Relaxed surfaces of Cd3ZnS4 (P-43m)

Miller indices refer to the conventional cell with roughly a = 5.8 Å. A slab's termination, or an adsorbate's site, needn't be the most stable one. Unless it was free, the lattice is the bulk crystal's, which may come from another functional.

A (110) slab (9 Cd, 12 S and 3 Zn atoms), relaxed in r2SCAN with the first 8 atoms held:
24
Lattice="5.753 0 0 0 8.136 0 0 0 24.6601" pbc="T T F"
S 1.36 4.068 11.258
Cd 2.877 2.034 11.368
Cd 2.877 6.102 11.368
S 1.36 0 11.478
Zn 0 0 13.402
S 4.393 1.924 13.402
Cd 0 4.068 13.402
S 4.393 6.212 13.402
S 1.391 0 7.104
S 1.16 4.068 7.273
Cd 2.524 2.081 7.734
Cd 2.524 6.055 7.734
Cd 0.06 0 9.248
S 4.417 2.136 9.345
Zn 0.021 4.068 9.285
S 4.417 6 9.345
S 1.411 0 15.29
Cd 2.929 2.029 15.526
S 1.399 4.068 15.519
Cd 2.929 6.107 15.526
Zn 5.396 4.068 16.987
Cd 5.405 0 17.062
S 4.346 2.161 17.615
S 4.346 5.975 17.615

A (100) slab (9 Cd, 12 S and 3 Zn atoms), relaxed in r2SCAN:
24
Lattice="5.753 0 0 0 5.753 0 0 0 31.6391" pbc="T T F"
Cd 2.877 0 8.367
S 4.609 1.53 8.655
S 1.144 4.223 8.655
Cd 2.877 2.877 10.026
Zn 0 0 10.066
S 1.394 1.343 11.428
S 4.359 4.41 11.428
Cd 0 2.877 12.9
Cd 2.877 0 12.989
S 4.411 1.376 14.459
S 1.343 4.377 14.459
Zn 0 0 15.82
Cd 2.877 2.877 15.82
S 1.376 1.343 17.18
S 4.377 4.411 17.18
Cd 2.877 0 18.739
Cd 0 2.877 18.651
S 4.41 1.394 20.211
S 1.343 4.359 20.211
Zn 0 0 21.573
Cd 2.877 2.877 21.613
S 1.53 1.144 22.984
S 4.223 4.609 22.984
Cd 0 2.877 23.272

A (331) slab (24 Cd, 32 S and 8 Zn atoms), relaxed in r2SCAN with the first 27 atoms held:
64
Lattice="8.136 0 0 4.068 17.7321 0 0 0 24.0739" pbc="T T F"
S 2.144 3.342 9.973
S 5.992 3.342 9.973
S 4.068 12.031 10.044
Zn 4.068 4.666 10.285
Cd 8.136 4.666 10.285
Cd 6.102 13.532 10.285
Cd 10.17 13.532 10.285
S 8.136 17.682 11.15
S 2.144 8.942 11.292
S 5.992 8.942 11.292
S 4.068 17.631 11.364
Cd 2.034 1.4 11.605
Cd 6.102 1.4 11.605
Zn 4.068 10.266 11.605
Cd 8.136 10.266 11.605
S 4.068 5.549 12.469
S 5.992 14.541 12.612
S 10.28 14.541 12.612
S 8.136 5.499 12.684
Cd 2.034 6.999 12.924
Cd 6.102 6.999 12.924
Zn 4.068 15.866 12.924
Cd 8.136 15.866 12.924
S 4.068 11.149 13.789
S 1.924 2.409 13.932
S 6.212 2.409 13.932
S 8.136 11.098 14.004
S 8.136 0.882 7.146
S 6.243 9.793 7.243
S 10.029 9.793 7.243
S 4.068 0.598 7.254
Cd 4.068 10.644 7.934
Cd 2.083 1.776 8.001
Cd 6.053 1.776 8.001
Zn 8.136 10.643 8.093
S 8.136 6.41 8.575
S 6.202 15.343 8.623
S 10.07 15.343 8.623
S 4.068 6.311 8.712
Zn 8.136 16.55 8.74
Cd 4.068 16.613 8.702
Cd 2.054 7.758 8.757
Cd 6.082 7.758 8.757
S 8.136 12.071 9.923
Cd 4.068 3.766 14.246
Zn 8.136 3.751 14.248
Cd 6.095 12.63 14.259
Cd 10.177 12.63 14.259
Cd 2.029 0.266 15.04
Cd 6.107 0.266 15.04
Zn 8.136 9.138 15.039
Cd 4.068 9.1 15.051
S 4.068 16.617 15.239
S 1.907 7.962 15.467
S 6.229 7.962 15.467
S 8.136 16.674 15.528
Cd 1.983 5.634 16.39
Cd 6.153 5.634 16.39
Zn 8.136 14.532 16.384
S 8.136 4.241 16.547
Cd 4.068 14.434 16.478
S 4.068 4.439 16.737
S 6.248 13.36 16.73
S 10.024 13.36 16.73

A (310) slab (18 Cd, 24 S and 6 Zn atoms), relaxed in r2SCAN with the first 24 atoms held:
48
Lattice="5.753 0 0 0 18.1927 0 0 0 28.0245" pbc="T T F"
S 1.36 0.959 11.64
Cd 0 5.458 11.738
Zn 0 14.554 11.738
S 1.36 9.957 11.837
Cd 2.877 2.729 12.648
Cd 2.877 11.825 12.648
S 4.393 16.275 12.599
S 4.393 7.376 12.697
S 1.36 13.694 13.459
Cd 0 0 13.557
Zn 0 9.096 13.557
S 1.36 4.499 13.656
S 4.393 10.817 14.418
S 4.393 1.918 14.516
Cd 2.877 6.367 14.467
Cd 2.877 15.464 14.467
S 1.36 8.236 15.278
Zn 0 3.639 15.377
Cd 0 12.735 15.377
S 1.36 17.234 15.475
S 4.393 5.359 16.237
Cd 2.877 0.91 16.286
Cd 2.877 10.006 16.286
S 4.393 14.653 16.336
S 1.033 2.707 8.059
Cd 2.791 1.185 8.282
S 4.532 18.029 9.041
Cd 2.38 4.346 9.417
S 1.248 6.448 9.738
Zn 5.662 1.695 9.915
S 1.143 15.531 9.902
Cd 2.873 13.973 10.114
S 4.349 3.51 10.715
Cd 2.831 17.219 10.825
S 4.619 12.658 10.906
Cd 2.53 7.961 11.182
Cd 5.375 7.47 16.873
S 1.546 2.98 17.064
Zn 5.72 16.424 17.197
S 1.315 11.802 17.341
Cd 5.74 1.479 17.911
Cd 2.78 13.772 18.102
S 4.202 17.931 18.174
S 4.191 9.104 18.284
Zn 5.245 11.044 18.517
S 1.461 15.781 18.945
Cd 5.66 14.211 19.687
S 4.12 12.471 19.935
